Relaxed structures from a DFT study of atomic F adsorbed on bare Au(111)

They can include metastable forms and reference structures, such as a clean host or a free molecule. Learned potentials proposed many of the starting structures, and made any amorphous part.

A slab (Au64F), relaxed in r2SCAN+rVV10 with the first 32 atoms held:
65
Lattice="11.5975 0 0 -5.7987 10.0437 0 0 0 24" pbc="T T F"
Au 0 1.674 5
Au 2.899 1.674 5
Au 5.799 1.674 5
Au 8.698 1.674 5
Au -1.45 4.185 5
Au 1.45 4.185 5
Au 4.349 4.185 5
Au 7.248 4.185 5
Au -2.899 6.696 5
Au 0 6.696 5
Au 2.899 6.696 5
Au 5.799 6.696 5
Au -4.349 9.207 5
Au -1.45 9.207 5
Au 1.45 9.207 5
Au 4.349 9.207 5
Au 1.45 0.837 7.367
Au 4.349 0.837 7.367
Au 7.248 0.837 7.367
Au 10.148 0.837 7.367
Au 0 3.348 7.367
Au 2.899 3.348 7.367
Au 5.799 3.348 7.367
Au 8.698 3.348 7.367
Au -1.45 5.859 7.367
Au 1.45 5.859 7.367
Au 4.349 5.859 7.367
Au 7.248 5.859 7.367
Au -2.899 8.37 7.367
Au 0 8.37 7.367
Au 2.899 8.37 7.367
Au 5.799 8.37 7.367
Au 2.852 0.024 9.714
Au 8.647 0.023 9.719
Au 11.55 0.028 9.704
Au 1.398 2.533 9.703
Au 4.299 2.534 9.708
Au 7.205 2.538 9.713
Au 10.107 2.53 9.706
Au -0.048 5.05 9.719
Au 2.85 5.044 9.707
Au 5.749 5.048 9.716
Au 8.65 5.041 9.713
Au 4.303 7.559 9.707
Au 7.2 7.561 9.708
Au 5.752 0.011 9.751
Au -1.486 7.561 9.753
Au 1.389 7.565 9.752
Au -0.069 1.706 12.112
Au 5.733 1.737 12.065
Au 2.807 1.751 12.112
Au 8.655 1.75 12.104
Au -1.546 4.169 12.103
Au 1.416 4.173 12.11
Au 4.289 4.221 12.113
Au 7.163 4.227 12.108
Au -0.071 6.542 12.076
Au -2.995 6.71 12.063
Au 2.862 6.711 12.067
Au 5.73 6.719 12.114
Au -4.47 9.236 12.113
Au 4.332 9.232 12.11
Au -1.676 9.33 12.073
Au 1.533 9.332 12.074
F -0.078 8.396 13.516

A slab (Au64F), relaxed in rev-vdW-DF2 with the first 32 atoms held:
65
Lattice="11.688 0 0 -5.844 10.1221 0 0 0 24.1872" pbc="T T F"
Au 0 1.687 5.039
Au 2.922 1.687 5.039
Au 5.844 1.687 5.039
Au 8.766 1.687 5.039
Au -1.461 4.218 5.039
Au 1.461 4.218 5.039
Au 4.383 4.218 5.039
Au 7.305 4.218 5.039
Au -2.922 6.748 5.039
Au 0 6.748 5.039
Au 2.922 6.748 5.039
Au 5.844 6.748 5.039
Au -4.383 9.279 5.039
Au -1.461 9.279 5.039
Au 1.461 9.279 5.039
Au 4.383 9.279 5.039
Au 1.461 0.844 7.424
Au 4.383 0.844 7.424
Au 7.304 0.844 7.424
Au 10.227 0.844 7.424
Au 0 3.374 7.424
Au 2.922 3.374 7.424
Au 5.844 3.374 7.424
Au 8.766 3.374 7.424
Au -1.461 5.905 7.424
Au 1.461 5.905 7.424
Au 4.383 5.905 7.424
Au 7.304 5.905 7.424
Au -2.922 8.435 7.424
Au 0 8.435 7.424
Au 2.922 8.435 7.424
Au 5.844 8.435 7.424
Au 2.873 0.028 9.789
Au 5.798 0.015 9.826
Au 8.716 0.027 9.795
Au 11.641 0.031 9.779
Au 1.41 2.556 9.78
Au 4.332 2.556 9.783
Au 7.262 2.56 9.789
Au 10.187 2.554 9.782
Au -0.048 5.091 9.795
Au 2.874 5.085 9.783
Au 5.794 5.09 9.791
Au 8.719 5.083 9.789
Au -1.498 7.624 9.826
Au 1.402 7.626 9.826
Au 4.338 7.621 9.783
Au 7.257 7.622 9.784
Au -0.069 1.727 12.204
Au 2.831 1.771 12.205
Au 5.779 1.756 12.156
Au 8.724 1.771 12.195
Au -1.555 4.212 12.195
Au 1.425 4.216 12.201
Au 4.323 4.261 12.204
Au 7.221 4.266 12.199
Au -0.072 6.61 12.164
Au -3.014 6.77 12.156
Au 2.884 6.77 12.158
Au 5.777 6.778 12.204
Au -4.502 9.316 12.205
Au 4.367 9.311 12.201
Au -1.683 9.407 12.162
Au 1.545 9.41 12.164
F -0.068 8.476 13.64

A slab (Au64F), relaxed in vdW-DF2 with the first 32 atoms held:
65
Lattice="12.3119 0 0 -6.1559 10.6624 0 0 0 25.4784" pbc="T T F"
Au 0 1.777 5.308
Au 3.078 1.777 5.308
Au 6.156 1.777 5.308
Au 9.234 1.777 5.308
Au -1.539 4.443 5.308
Au 1.539 4.443 5.308
Au 4.617 4.443 5.308
Au 7.694 4.443 5.308
Au -3.078 7.109 5.308
Au 0 7.109 5.308
Au 3.078 7.109 5.308
Au 6.156 7.109 5.308
Au -4.617 9.774 5.308
Au -1.539 9.774 5.308
Au 1.539 9.774 5.308
Au 4.617 9.774 5.308
Au 1.539 0.889 7.821
Au 4.617 0.889 7.821
Au 7.694 0.889 7.821
Au 10.773 0.889 7.821
Au 0 3.554 7.821
Au 3.078 3.554 7.821
Au 6.156 3.554 7.821
Au 9.234 3.554 7.821
Au -1.539 6.22 7.821
Au 1.539 6.22 7.821
Au 4.617 6.22 7.821
Au 7.694 6.22 7.821
Au -3.078 8.886 7.821
Au 0 8.886 7.821
Au 3.078 8.886 7.821
Au 6.156 8.886 7.821
Au 3.036 0.024 10.286
Au 9.178 0.012 10.297
Au 12.267 0.03 10.294
Au 1.49 2.689 10.294
Au 4.562 2.689 10.283
Au 7.66 2.689 10.298
Au 10.749 2.679 10.293
Au 9.195 5.35 10.298
Au -0.039 5.373 10.297
Au 3.028 5.354 10.285
Au 6.104 5.361 10.302
Au 4.572 8.028 10.285
Au 7.647 8.032 10.283
Au -1.554 8.04 10.405
Au 1.455 8.045 10.43
Au -0.045 10.654 10.406
Au 6.075 1.88 12.774
Au -3.207 7.127 12.774
Au 3.087 7.103 12.786
Au -0.055 1.809 12.892
Au 2.967 1.919 12.912
Au 9.225 1.91 12.863
Au -1.658 4.384 12.863
Au 1.557 4.421 12.897
Au 4.58 4.492 12.91
Au 7.594 4.501 12.855
Au -0.101 6.773 12.877
Au 6.095 7.116 12.91
Au -4.795 9.799 12.912
Au 4.645 9.77 12.897
Au -1.935 10.003 12.862
Au 1.779 10.029 12.878
F -0.063 8.923 13.954
